Relaxed structures from a DFT study of interstitial B in GaAlAs2 (P-4m2)

They can include metastable forms and reference structures, such as a clean host or a free molecule. Learned potentials proposed many of the starting structures, and made any amorphous part.

A periodic cell (Al12As24BGa12, charge +3), relaxed in r2SCAN:
49
Lattice="-4.0142 -8.0284 -5.6691 4.0142 -8.0284 5.6691 -8.0284 4.0142 5.6691" pbc="T T T"
B -3.398 -8.003 -3.25
Al -6.096 -6.053 -2.757
As -2.143 -8.013 -1.552
As -2.02 -12.12 -1.398
As -6.123 -8.033 -1.359
As -6.008 -4.015 -1.426
As -2.05 -3.93 -1.387
Ga -4.133 -8.034 0.036
Ga -8.01 -4.017 0
Ga -4.059 -4.016 0.043
As -3.996 -10.051 1.389
As -0.02 -10.058 1.423
As -7.99 -6.02 1.412
As -4.001 -6.032 1.413
As -0.02 -6.018 1.416
As -7.972 -1.999 1.393
As -3.998 -1.998 1.416
As 0.033 -14.233 1.534
As 0.046 -1.767 1.549
Al -6.006 -10.036 2.784
Al -2.033 -10.037 2.843
Al -6.003 -6.045 2.825
Al -2.023 -6.036 2.841
Al -5.994 -1.992 2.829
Al -9.894 -1.872 2.839
Al -9.901 -6.133 2.859
Al -2.073 -1.981 2.91
As -5.946 -12.035 4.182
As -5.958 -8.061 4.225
As -1.984 -8.035 4.23
As 1.94 -8.036 4.209
As -5.975 -4.018 4.194
As -1.985 -4.027 4.229
As -5.992 0.029 4.234
Ga -7.973 -7.908 5.529
Ga -8.007 -0.163 5.505
Ga -3.964 -8.023 5.659
Ga -0.02 -8.031 5.685
Ga -7.845 -4.027 5.713
Ga -3.985 -4.019 5.661
Ga -0.022 -4.039 5.688
Ga -4.06 -0.018 5.736
As -3.996 -6.026 7.059
As 0.011 -6.037 7.084
As -4.013 -2.034 7.088
Al -5.986 -5.999 8.457
Al -1.999 -6.016 8.466
Al -6.001 -2.038 8.472
Ga -3.999 -4 11.078

A periodic cell (Al12As24BGa12, charge +1), relaxed in r2SCAN:
49
Lattice="-4.0142 -8.0284 -5.6691 4.0142 -8.0284 5.6691 -8.0284 4.0142 5.6691" pbc="T T T"
Al -5.989 -6.012 -2.935
As -6.016 -7.994 -1.481
As -2.009 -8.005 -1.473
As -6.057 -4.021 -1.477
As -2.075 -4.027 -1.479
As -1.93 -12.055 -1.313
Ga -8.119 -3.954 -0.066
Ga -4.016 -12.006 0.022
Ga -4.013 -7.989 -0.042
Ga -4.059 -3.999 -0.017
Ga 0.068 -1.07 0.765
As 0.023 -14.08 1.197
As -3.991 -9.973 1.389
As 0 -6.164 1.409
As -8.057 -5.97 1.365
As -4.012 -5.994 1.39
As -8.014 -1.963 1.362
As -3.996 -1.963 1.371
As 0.044 -10.018 1.47
As -0.034 -2.925 1.998
Al -10.04 -2.02 2.725
Al -1.998 -10.011 2.825
Al -6.013 -9.889 2.752
Al -2.018 -6.019 2.827
Al -6.023 -5.935 2.782
Al -6.015 -1.938 2.782
Al -9.918 -6.079 2.951
Al -2.159 -2.074 2.972
As -6.201 -11.837 4.216
As -1.939 -8.009 4.24
As -5.984 -7.923 4.2
As -6.026 -3.945 4.204
As -6.05 0.075 4.205
As 2.197 -7.869 4.282
As -2.082 -4.074 4.345
B -8.009 -11.498 5.311
Ga -8.075 -0.264 5.549
Ga -3.977 -7.977 5.629
Ga -8.018 -4.097 5.629
Ga -4.03 0.051 5.615
Ga -7.925 -7.96 5.696
Ga 0.086 -7.93 5.672
Ga -4.085 -4 5.716
As -4.02 -1.934 7.041
As -4.046 -6.004 7.094
As -0.039 -5.957 7.133
Al -2.085 -5.901 8.523
Al -6.002 -1.921 8.465
Al -5.972 -5.949 8.567

A periodic cell (Al12As24BGa12, charge -1), relaxed in r2SCAN:
49
Lattice="-4.0142 -8.0284 -5.6691 4.0142 -8.0284 5.6691 -8.0284 4.0142 5.6691" pbc="T T T"
Al -6.019 -6.107 -2.857
Al -2.132 -5.902 -2.737
As -2.061 -11.851 -1.54
As -5.849 -4.103 -1.489
As -6.014 -8.107 -1.42
As -2.03 -7.968 -1.425
As -2.023 -3.91 -1.353
Ga -0.171 -12.065 -0.035
Ga -4.008 -8.1 0.02
Ga -0.04 -8.027 0.005
Ga 0.006 -3.999 0.027
Ga -7.529 -4.666 0.107
Ga -3.965 -4.034 0.081
B -9.126 -3.587 0.617
As -0.054 -14.062 1.407
As -4.043 -10.097 1.45
As -0.059 -10.049 1.412
As -4.003 -6.077 1.448
As -0.004 -6.014 1.429
As -0.003 -1.969 1.38
As -8.256 -1.908 1.449
As -4.07 -2.032 1.486
As -7.931 -6.53 1.567
Al -9.851 -5.046 2.041
Al 1.929 -9.988 2.848
Al -6.152 -2.057 2.807
Al -1.981 -2.062 2.836
Al -6.038 -10.005 2.88
Al -2.046 -10.045 2.87
Al -5.969 -6.122 2.915
Al -1.996 -6.053 2.857
Al 1.958 -5.922 2.916
As 1.819 -7.983 4.221
As -6.056 -4.057 4.243
As -6.046 -0.043 4.242
As -2.081 -8.047 4.299
As -1.999 -4.057 4.27
As -6.103 -11.884 4.448
As -6.056 -8.045 4.367
Ga 3.795 -8.012 5.615
Ga 0.079 -4.079 5.649
Ga -4.015 -0.283 5.625
Ga -0.097 -8.043 5.735
Ga -4.022 -4.091 5.686
Ga -4.068 -7.978 5.759
As -4.049 -2.157 7.15
As -4.009 -5.994 7.204
As -0.056 -6.036 7.167
Al -1.988 -5.934 8.674

A periodic cell (Al12As24BGa12, charge -3), relaxed in r2SCAN:
49
Lattice="-4.0142 -8.0284 -5.6691 4.0142 -8.0284 5.6691 -8.0284 4.0142 5.6691" pbc="T T T"
B -4.116 -6.452 -3.888
Al -2.314 -6.142 -2.932
Al -2.071 -10.022 -2.828
Al -5.874 -6.298 -2.817
As -2.029 -12.037 -1.5
As -2.007 -4.079 -1.458
As -1.979 -8.025 -1.406
As -6.08 -8.201 -1.288
As -6.098 -4.232 -1.34
Ga -3.98 -8.117 0.03
Ga -8.084 -4.06 0.047
Ga -4.016 -4.051 -0.034
Ga -0.065 -3.869 0.025
Ga -0.131 -15.757 0.224
As 0.089 -9.554 1.241
As -3.964 -6.055 1.398
As 0.037 -5.837 1.436
As -4.014 -2.036 1.409
As -0.046 -1.894 1.421
As -3.928 -10.136 1.455
As -8.069 -6.074 1.47
As -8.15 -2.045 1.461
As -0.11 -12.432 1.732
Al -1.748 -10.52 2.618
Al -5.967 -10.119 2.846
Al -1.972 -6.174 2.844
Al -5.982 -6.013 2.77
Al -6.049 -1.968 2.768
Al 2.02 -6.098 2.876
Al -2.014 -2.104 2.872
As -1.968 -8.287 4.129
As -5.926 -8.017 4.129
As 2.032 -8.121 4.232
As -5.966 -3.968 4.159
As -6.118 -12.054 4.323
As -1.973 -4.151 4.262
As -6.047 -0.007 4.268
Ga -7.972 -7.437 5.323
Ga -7.981 -3.647 5.536
Ga -3.946 -8.126 5.627
Ga 0 -8.073 5.611
Ga -3.998 -4.089 5.666
Ga 0.06 -4.11 5.719
Ga -4.062 -0.086 5.75
As -3.993 -6.112 7.066
As 0.046 -6.122 7.135
As -4.01 -2.108 7.137
Al -6.095 -6.141 8.396
Al -1.987 -6.015 8.529

A periodic cell (Al12As24BGa12, charge -2, atomic moments summing to 0.5 μB), relaxed in r2SCAN:
49
Lattice="-4.0142 -8.0284 -5.6691 4.0142 -8.0284 5.6691 -8.0284 4.0142 5.6691" pbc="T T T"
Ga -4.041 -7.893 -5.479
B -4.133 -6.628 -3.917
Al -2.257 -6.11 -2.952
Al -2.072 -10.017 -2.847
Al -5.872 -6.318 -2.819
As -2.005 -12.018 -1.481
As -2.002 -4.063 -1.487
As -2.021 -8.014 -1.424
As -6.048 -4.177 -1.434
As -6.113 -8.19 -1.285
Ga -4.005 -4.028 -0.062
Ga -3.943 -12.12 0.048
Ga -4.019 -8.091 0.015
Ga -8.031 -4.038 -0.008
Ga -0.057 -3.946 -0.001
As 0.058 -9.72 1.31
As -3.959 -10.104 1.44
As -8.068 -6.04 1.441
As -3.981 -6.025 1.376
As 0.021 -5.901 1.431
As -8.137 -2.04 1.431
As -4.034 -2.04 1.412
As -0.052 -2 1.414
As -0.064 -12.664 1.706
Al -1.874 -10.237 2.762
Al -5.99 -10.105 2.827
Al -1.994 -6.105 2.833
Al -5.992 -5.978 2.75
Al -6.066 -1.983 2.791
Al 2.005 -6.071 2.88
Al -2.026 -2.086 2.866
As -5.888 -7.998 4.086
As -1.974 -8.161 4.201
As -6.016 -3.982 4.195
As -6.072 -12.055 4.285
As 2.047 -8.07 4.272
As -1.97 -4.111 4.269
As -6.046 -0.009 4.261
Ga -7.902 -7.572 5.337
Ga -8.035 -3.775 5.608
Ga -3.977 -8.087 5.652
Ga 0.022 -8.056 5.656
Ga -4.009 -4.054 5.651
Ga -4.081 -0.074 5.762
As -3.991 -6.063 7.067
As 0.063 -6.1 7.144
As -4.034 -2.094 7.141
Al -6.026 -6.037 8.465
Al -1.979 -6.022 8.518

A periodic cell (Al12As24BGa12, atomic moments summing to 0.5 μB), relaxed in r2SCAN:
49
Lattice="-4.0142 -8.0284 -5.6691 4.0142 -8.0284 5.6691 -8.0284 4.0142 5.6691" pbc="T T T"
Al -5.953 -6.068 -2.965
As -6.018 -8.034 -1.467
As -2.025 -7.999 -1.502
As -6.05 -4.057 -1.492
As -2.062 -4.015 -1.511
As -1.919 -12.011 -1.343
Ga -8.111 -3.985 -0.063
Ga -3.994 -12.015 0.006
Ga -8.02 -7.991 -0.014
Ga -4.012 -8.007 -0.037
Ga -4.043 -4.011 -0.042
As 0.034 -14.009 1.14
Ga -0.561 -0.733 1.171
As -3.994 -9.993 1.404
As 0.003 -6.112 1.371
As -8.034 -5.976 1.382
As -3.997 -5.998 1.379
As -8.003 -1.99 1.366
As -3.994 -2.002 1.371
As 0.05 -9.975 1.457
As 0.027 -2.896 1.872
Al -10.057 -2.004 2.699
Al -6.012 -9.967 2.802
Al -1.989 -10.033 2.826
Al -5.998 -5.958 2.779
Al -1.993 -6.017 2.816
Al -6.001 -1.977 2.785
Al -9.965 -6.057 2.875
Al -2.09 -2.104 2.922
As -1.921 -8.02 4.23
As -5.949 -7.948 4.189
As -6.012 -3.977 4.218
As -6.004 0.036 4.191
As -6.226 -11.912 4.288
As 2.217 -7.847 4.266
As -2.071 -4.077 4.338
B -8.008 -11.537 5.352
Ga -8.047 -0.185 5.506
Ga -3.951 -8.002 5.633
Ga -8.033 -4.061 5.615
Ga 0.118 -7.961 5.678
Ga -7.906 -7.893 5.666
Ga -4.059 -4.017 5.728
As -4.026 -6.026 7.101
As -0.021 -5.971 7.123
As -4.012 -1.958 7.067
Al -2.061 -5.929 8.54
Al -6.017 -1.895 8.457
Al -5.964 -5.926 8.56

A periodic cell (Al12As24BGa12, charge +2, atomic moments summing to 0.5 μB), relaxed in r2SCAN:
49
Lattice="-4.0142 -8.0284 -5.6691 4.0142 -8.0284 5.6691 -8.0284 4.0142 5.6691" pbc="T T T"
B -3.504 -8.025 -3.192
Al -6.081 -6.04 -2.766
As -2.133 -8.022 -1.526
As -1.993 -12.128 -1.389
As -6.078 -8.033 -1.374
As -6.007 -4.004 -1.428
As -2.008 -3.945 -1.39
Ga -4.096 -8.035 0.049
Ga -8.013 -4.012 -0.001
Ga -4.027 -4.016 0.015
As -3.995 -10.05 1.413
As -0.019 -10.056 1.385
As -8 -6.019 1.41
As -3.998 -6.018 1.42
As -0.028 -6.011 1.385
As -7.982 -1.992 1.384
As -4 -2.014 1.421
As 0.021 -14.204 1.536
As 0.037 -1.846 1.532
Al -6.013 -10.034 2.791
Al -2.005 -10.032 2.833
Al -6.004 -6.032 2.821
Al -2.007 -6.026 2.835
Al -6.003 -1.994 2.829
Al -9.909 -1.889 2.845
Al -9.918 -6.137 2.871
Al -2.053 -1.989 2.895
As -5.957 -12.037 4.186
As -5.966 -8.05 4.211
As -1.973 -8.03 4.228
As 1.943 -8.04 4.203
As -5.989 -4.017 4.202
As -1.988 -4.021 4.231
As -5.982 0.028 4.219
Ga -7.952 -8.018 5.607
Ga -3.972 -8.014 5.64
Ga -7.948 -4.016 5.636
Ga -7.969 -0.024 5.602
Ga -0.008 -8.04 5.69
Ga -3.997 -4.023 5.658
Ga -0.005 -4.018 5.672
Ga -4.042 -0.016 5.711
As -3.998 -6.026 7.065
As 0.022 -6.024 7.072
As -4.017 -2.032 7.084
Al -6.008 -6.015 8.449
Al -1.988 -6.017 8.46
Al -6.025 -2.035 8.46
Ga -4.005 -4.011 11.12

A periodic cell (Al12As24BGa12, charge +3), relaxed in r2SCAN:
49
Lattice="-4.0142 -8.0284 -5.6691 4.0142 -8.0284 5.6691 -8.0284 4.0142 5.6691" pbc="T T T"
As -3.816 -6.109 -4.003
Al -2.025 -10.042 -2.837
B -2.042 -6.162 -2.698
Al -6.023 -6.055 -2.713
As -2.024 -7.92 -1.518
As -2.031 -4.322 -1.504
As -2.053 -12.078 -1.396
As -6.024 -8.1 -1.395
As -6.081 -4.047 -1.338
Ga -0.084 -12.092 0.009
Ga -4.006 -8.047 -0.012
Ga -4.074 -4.115 0.025
Ga -11.958 -4.097 0.102
Ga -8.107 -4.121 0.062
As -3.98 -10.056 1.415
As -4.043 -2.103 1.431
As -0.043 -2.126 1.443
As 0.016 -10.069 1.451
As -8.033 -6.114 1.468
As -4.02 -6.095 1.456
As -0.005 -6.092 1.471
As -8.233 -2.143 1.642
Al -5.984 -10.132 2.847
Al -2.022 -10.135 2.867
Al -6.025 -6.051 2.867
Al -2.021 -6.05 2.859
Al 2.022 -6.082 2.862
Al -6.035 -2.067 2.895
Al -2.047 -2.083 2.878
Al 1.99 -10.001 2.967
As -1.889 -8.102 4.239
As -6.031 -12.121 4.263
As -6.015 -8.108 4.288
As -6.031 -4.072 4.276
As -2.021 -4.086 4.296
As -5.991 -0.086 4.289
As 2.051 -8.035 4.384
Ga -3.87 -8.077 5.573
Ga -8.042 -4.01 5.642
Ga -4.034 -4.061 5.69
Ga -0.031 -4.065 5.726
Ga -7.997 -0.113 5.665
Ga -3.994 -0.09 5.717
Ga 0.033 -8.089 5.781
As -4.033 -6.121 7.143
As 0.04 -6.063 7.141
As -3.999 -2.088 7.145
Al -5.902 -8.268 7.185
Al -1.965 -6.127 8.57

A periodic cell (Al12As24BGa12, charge +1), relaxed in r2SCAN:
49
Lattice="-4.0142 -8.0284 -5.6691 4.0142 -8.0284 5.6691 -8.0284 4.0142 5.6691" pbc="T T T"
Al -5.997 -6.044 -2.863
As -2.014 -11.995 -1.468
As -6.02 -8.017 -1.421
As -2.025 -8.024 -1.413
As -2.063 -4.06 -1.444
As -6.055 -4.035 -1.449
Ga -3.996 -12.011 -0.017
Ga -8.006 -8.012 0.017
Ga -4.03 -8.034 0.028
Ga -8.065 -4.009 0.022
Ga -4.061 -4.026 0.01
B -0.003 -15.946 0.065
Ga -0.002 -4.214 0.097
As -0.014 -14.208 1.285
As -0.006 -1.78 1.326
As -0.021 -10.083 1.415
As -8.013 -6.009 1.421
As -4.004 -6.024 1.435
As -8.031 -1.993 1.421
As -4.02 -2.006 1.415
As -4.031 -10.049 1.451
As 0.037 -6.17 1.529
Al -2.015 -10.043 2.844
Al -10.026 -5.966 2.796
Al -6.01 -5.997 2.836
Al -10.063 -2.054 2.784
Al -6.029 -2.001 2.82
Al -2.012 -1.96 2.807
Al -6.054 -10.01 2.859
Al -2.013 -6.035 2.866
As -6.002 -8 4.238
As -6.025 -3.991 4.231
As -1.963 -3.982 4.198
As -5.991 0 4.247
As -1.963 -8.043 4.258
As -6.214 -11.945 4.425
As 2.191 -7.958 4.431
Ga -8.021 2.005 4.379
Ga -8.024 -8.08 5.632
Ga -8.028 -4.073 5.649
Ga -3.99 -3.97 5.603
Ga -3.987 -8.03 5.655
Ga 0.038 -8.014 5.707
As -3.992 -5.977 7.013
As 0.026 -5.979 7.08
As -4.004 -2.001 7.075
Al -6.038 -5.978 8.467
Al -1.964 -5.942 8.474
Al -5.944 -2.005 8.556

A periodic cell (Al12As24BGa12, atomic moments summing to 0.5 μB), relaxed in r2SCAN:
49
Lattice="-4.0142 -8.0284 -5.6691 4.0142 -8.0284 5.6691 -8.0284 4.0142 5.6691" pbc="T T T"
Al -6.091 -6.072 -2.851
As -2.054 -8.078 -1.481
As -6.039 -4.059 -1.451
As -2.022 -4.091 -1.483
As -6.022 -8.07 -1.436
As -2.049 -12.158 -1.298
Ga -4.01 -4.036 -0.052
Ga -4.026 -8.138 0.042
Ga -0.011 -4.133 -0.006
Ga -8.036 -4.035 -0.009
Ga -0.006 -0.295 0.069
Ga -4.084 -12.002 0.157
As -0.159 -14.173 1.241
As -3.958 -6.032 1.348
As -8 -6.052 1.408
As -4.018 -2.051 1.41
As -8.039 -2.029 1.405
As -0.065 -9.935 1.483
As 0.014 -6.082 1.456
As 0 -2.225 1.522
As -4.242 -10.033 1.575
Al -5.946 -5.929 2.738
Al -10.113 -2.052 2.718
Al -2.153 -10.078 2.808
Al 1.986 -10.091 2.835
Al -2.006 -6.05 2.835
Al -6.025 -2.009 2.828
Al -9.968 -6.124 2.86
Al -2.041 -2.077 2.87
Al -6.887 -9.946 3.499
As -5.758 -7.883 4.149
As -1.968 -8.071 4.226
As -6.022 -4.003 4.234
As -6.036 -0.012 4.239
As -6.068 -12.099 4.309
As 2.021 -8.157 4.285
As -2.01 -4.069 4.276
B -8.519 -9.486 4.926
Ga -7.669 -7.631 5.586
Ga -8.059 -3.983 5.619
Ga -4.018 -0.019 5.644
Ga 0.01 -8.077 5.666
Ga -3.891 -8.017 5.709
Ga -4.018 -4.028 5.674
As -0.065 -6.077 7.099
As -4.037 -6.017 7.101
As -4.065 -2.01 7.055
Al -2.05 -6.027 8.52
Al -5.972 -2.109 8.561

A periodic cell (Al12As24BGa12, atomic moments summing to 0.5 μB), relaxed in r2SCAN:
49
Lattice="-4.0142 -8.0284 -5.6691 4.0142 -8.0284 5.6691 -8.0284 4.0142 5.6691" pbc="T T T"
Al -2.077 -10.148 -2.709
Al -6.013 -5.947 -2.656
As -1.823 -4.067 -1.508
As -1.985 -8.097 -1.371
As -2.032 -12.125 -1.308
As -5.98 -8.016 -1.345
As -5.911 -3.852 -1.182
Ga -3.719 -4 -0.016
Ga -4.017 -12.051 0.114
Ga 0.007 -8.068 0.075
Ga -3.984 -8.021 0.083
Ga -8.434 -4.455 0.11
Ga -0.066 -0.007 0.096
B -6.628 -3.531 0.79
As -8.011 -2.005 1.29
As -3.954 -5.965 1.418
As -3.895 -1.997 1.435
As -0.003 -14.036 1.512
As 0.008 -10.081 1.478
As -3.991 -10.024 1.509
As -8.156 -6.376 1.531
As 0.007 -6.043 1.46
As 0.017 -2.06 1.451
Al -6.14 -5.184 2.204
Al -5.982 -2.159 2.712
Al -9.986 -2.121 2.843
Al -6.025 -9.959 2.9
Al -1.975 -9.968 2.914
Al 2.004 -6.056 2.883
Al -1.987 -5.967 2.884
Al -1.949 -1.984 2.896
As -6.076 -7.854 4.098
As -6.166 -12.059 4.21
As -5.988 -0.097 4.18
As 1.992 -8.063 4.291
As -1.975 -7.959 4.296
As -6.043 -3.991 4.316
As -1.979 -3.986 4.308
Ga -4.111 -8.002 5.516
Ga -4.032 -0.21 5.632
Ga -7.948 -8.053 5.663
Ga 0.019 -7.998 5.749
Ga -4.009 -4.081 5.684
Ga -7.925 -0.057 5.678
As -4.014 -6.088 7.063
As -4.019 -2.118 7.131
As 0.026 -6.005 7.216
Al -2.044 -6.083 8.516
Al -5.986 -6.033 8.507

A periodic cell (Al12As24BGa12, charge -1), relaxed in r2SCAN:
49
Lattice="-4.0142 -8.0284 -5.6691 4.0142 -8.0284 5.6691 -8.0284 4.0142 5.6691" pbc="T T T"
B -4.443 -6.716 -4.11
Al -2.038 -10.019 -2.835
Al -6.021 -6.307 -2.786
As -2.064 -7.961 -1.486
As -6.031 -4.145 -1.465
As -1.972 -12.02 -1.436
As -1.94 -3.947 -1.385
As -6.124 -8.18 -1.267
Ga -4.007 -4.009 -0.056
Ga -3.963 -12.082 0.032
Ga -4.035 -8.05 0.011
Ga -8.017 -4.051 -0.026
Ga 0.017 -3.988 0.045
Ga -0.059 -0.011 0.086
As 0 -9.84 1.322
As -3.984 -10.069 1.422
As -8.057 -6.035 1.437
As -3.973 -5.998 1.37
As 0.012 -5.977 1.43
As -8.035 -2.029 1.392
As -4.006 -2.034 1.42
As -0.01 -2.045 1.434
As 0.105 -12.898 1.751
Al -5.981 -5.969 2.737
Al -6.007 -10.101 2.816
Al -1.955 -10.137 2.804
Al -1.999 -6.069 2.836
Al -6.016 -1.994 2.812
Al -10.015 -1.896 2.821
Al 1.999 -6.049 2.881
Al -2.005 -2.056 2.862
As -5.871 -7.994 4.056
As -1.983 -8.104 4.215
As 1.994 -8.063 4.247
As -6.022 -3.998 4.207
As -6.06 -12.057 4.278
As -1.981 -4.075 4.257
As -6.025 -0.009 4.26
Ga -7.844 -7.71 5.39
Ga -3.982 -8.052 5.64
Ga -8.056 -3.863 5.61
Ga 0.007 -8.052 5.671
Ga -4.012 -4.05 5.655
Ga -4.083 -0.076 5.779
As -4.015 -6.051 7.074
As 0.001 -6.07 7.113
As -4.048 -2.096 7.144
Al -6.044 -6.002 8.457
Al -2.009 -6.021 8.521

A periodic cell (Al12As24BGa12, charge -1), relaxed in r2SCAN:
49
Lattice="-4.0142 -8.0284 -5.6691 4.0142 -8.0284 5.6691 -8.0284 4.0142 5.6691" pbc="T T T"
As -4.122 -5.299 -3.307
Al -2.05 -10.038 -2.875
Al -6.208 -6.125 -2.587
Al -1.964 -6.03 -2.611
As -2.071 -12.074 -1.562
As -6.077 -8.184 -1.359
As -1.972 -8.11 -1.398
As -6.175 -4.012 -1.313
As -1.921 -3.955 -1.339
Ga -4.029 -4.027 -0.059
Ga -4.007 -8.088 -0.028
Ga -8.159 -4.002 0.06
Ga 0.036 -3.948 0.069
B 0.021 -14.074 0.568
As 0.021 -10.245 1.295
As -3.995 -6.042 1.334
As -3.977 -10.112 1.369
As -8.061 -6.055 1.407
As -0.005 -6.059 1.35
As -4.053 -2.047 1.413
As -0.02 -1.907 1.393
As -8.141 -1.997 1.452
Al -5.991 -5.992 2.729
Al -1.959 -10.165 2.779
Al -5.982 -10.097 2.762
Al -2 -6.096 2.782
Al 1.956 -6.099 2.791
Al -2.023 -2.078 2.801
Al -6.076 -2.022 2.813
As -5.909 -8.015 4.038
As 1.96 -8.126 4.136
As -6.028 -12.104 4.159
As -1.997 -8.119 4.183
As -1.989 -4.095 4.2
As -6.03 -4.035 4.196
As -6.037 -0.025 4.238
Ga -7.969 -8.229 5.304
Ga -4.017 -8.069 5.603
Ga 0.011 -8.106 5.614
Ga -4.009 -4.061 5.61
Ga 0.032 -4.084 5.635
Ga -7.994 -4.129 5.7
Ga -4.065 -0.077 5.703
As -4.003 -6.068 7.026
As 0.03 -6.11 7.054
As -4.035 -2.091 7.09
Al -6.04 -6.112 8.416
Al -1.991 -6.078 8.445
Ga -4.056 -3.944 11.211

A periodic cell (Al12As24BGa12, charge -2, atomic moments summing to 0.4 μB), relaxed in r2SCAN:
49
Lattice="-4.0142 -8.0284 -5.6691 4.0142 -8.0284 5.6691 -8.0284 4.0142 5.6691" pbc="T T T"
Al -6.05 -5.997 -2.892
Al -2.002 -6.024 -2.817
Al -2.008 -9.962 -2.739
As -6.19 -8.039 -1.558
As -2.028 -11.994 -1.362
As -5.993 -4.031 -1.441
As -1.885 -4.005 -1.435
As -2.118 -7.975 -1.328
Ga -3.934 -4.031 -0.052
Ga 0.01 -12.005 0.028
Ga -4.213 -8.005 0.016
Ga -7.984 -4.167 0.03
Ga -0.033 -7.993 0.058
Ga -8.466 -8.313 1.064
As 0.007 -14.038 1.421
As -4.047 -10.009 1.443
As -4.046 -6 1.447
As -8.092 -2.113 1.351
As -4.014 -2.061 1.388
As 0.118 -2.005 1.357
As 0.011 -10.014 1.473
As 0.005 -5.985 1.462
As -7.97 -5.951 1.677
Al -6.103 -2.095 2.716
Al -1.91 -2.004 2.695
Al -2.017 -10.008 2.857
Al -2.028 -5.989 2.86
Al 2.023 -5.955 2.872
Al -5.963 -10.065 2.966
Al -5.95 -5.939 2.997
As -5.874 -0.04 3.984
As -2.003 -3.928 4.189
As -5.936 -12.12 4.287
As -5.99 -8.015 4.297
As -2.031 -8.012 4.273
As 1.983 -8.007 4.29
As -6.032 -3.919 4.322
B -4.039 -0.631 4.751
Ga -3.992 -2.732 5.1
Ga -7.991 -12.028 5.646
Ga -7.783 -0.019 5.62
Ga -0.004 -8.058 5.69
Ga -0.048 -3.98 5.678
Ga -4.011 -8.016 5.803
As -4.026 -5.897 6.961
As -0.03 -6 7.056
As -3.963 -2.747 7.543
Al -2.093 -5.996 8.396
Al -5.914 -5.994 8.49

A periodic cell (Al24As48BGa24, charge +3), relaxed in r2SCAN:
97
Lattice="8.0284 0 -11.3381 4.0142 12.0426 -5.6691 8.0284 4.0142 11.3381" pbc="T T T"
B 12.653 12.053 -14.574
As 13.899 12.046 -12.898
As 10.043 8.03 -12.766
As 9.913 12.047 -12.683
Ga 12.035 8.031 -11.336
Ga 11.905 12.043 -11.288
As 8.035 6.045 -9.891
As 12.057 6.032 -9.922
As 8.021 10.023 -9.904
As 12.046 10.03 -9.922
As 16.021 14.071 -9.946
As 8.054 1.788 -9.826
Al 10.162 2.127 -8.518
Al 10.066 6.038 -8.509
Al 10.034 10.042 -8.506
Al 14.038 10.052 -8.496
Al 14.035 14.039 -8.498
As 6.076 12.044 -7.151
As 6.028 4.022 -7.1
As 10.03 4.055 -7.07
As 6.063 8.036 -7.094
As 10.056 8.037 -7.107
As 14.057 8.037 -7.113
As 10.049 12.044 -7.098
As 14.05 12.047 -7.089
Ga 8.015 4.013 -5.666
Ga 12.065 4.044 -5.693
Ga 8.077 8 -5.672
Ga 12.06 8.033 -5.692
Ga 8.053 12.041 -5.682
Ga 12.05 12.047 -5.665
Ga 16.028 12.036 -5.646
As 8.027 2.015 -4.253
As 8.042 6.013 -4.254
As 12.038 6.034 -4.269
As 8.082 10.023 -4.284
As 12.06 10.028 -4.266
As 16.055 10.024 -4.253
As 12.064 14.054 -4.26
As 16.06 14.055 -4.256
As 4.013 2.034 -4.24
As 4.025 6.007 -4.218
As 4.051 10.27 -4.136
Al 14.049 6.032 -2.889
Al 10.072 10.004 -2.853
Al 6.019 2.008 -2.831
Al 6.058 6.011 -2.834
Al 10.049 6.013 -2.846
Al 6.153 9.913 -2.836
Al 14.053 10.032 -2.846
Al 18.044 10.051 -2.846
Al 14.052 14.057 -2.834
Al 17.987 14.086 -2.765
As 13.961 4.014 -1.498
As 10.071 12.043 -1.486
As 2.05 4.01 -1.428
As 6.044 4.014 -1.43
As 10.034 4.011 -1.441
As 6.033 7.987 -1.387
As 10.052 8.016 -1.434
As 14.026 8.002 -1.419
As 14.05 12.037 -1.441
Ga 16.072 8.243 -0.15
Ga 4.059 4.045 -0.005
Ga 8.043 4.015 -0.005
Ga 12.008 4.013 0.003
Ga 8.069 8.001 -0.005
Ga 12.028 8.031 0.015
Ga 12.061 12.046 -0.01
Ga 16.047 12.065 -0.024
Ga 8.251 12.044 0.097
As 4.068 2.018 1.38
As 8.043 6.014 1.417
As 12.046 6.017 1.412
As 8.005 10.021 1.406
As 12.033 10.046 1.411
As 12.037 14.056 1.393
Al 6.056 2.04 2.815
Al 6.037 6.036 2.82
Al 10.037 6.024 2.835
Al 10.035 10.038 2.823
Al 14.028 10.028 2.82
Al 10.033 14.04 2.781
Al 14.034 14.036 2.801
Al 13.972 5.992 2.902
As 6.021 4.03 4.227
As 10.013 4.02 4.241
As 10.023 8.04 4.234
As 9.995 12.067 4.245
Ga 12.05 11.816 5.505
Ga 8.014 4.025 5.646
Ga 12.031 8.022 5.638
Ga 11.944 4.02 5.73
Ga 8.018 8.031 5.653
As 8.028 6.025 7.068
Al 10.026 6.039 8.466
Ga 8.007 4.011 11.067
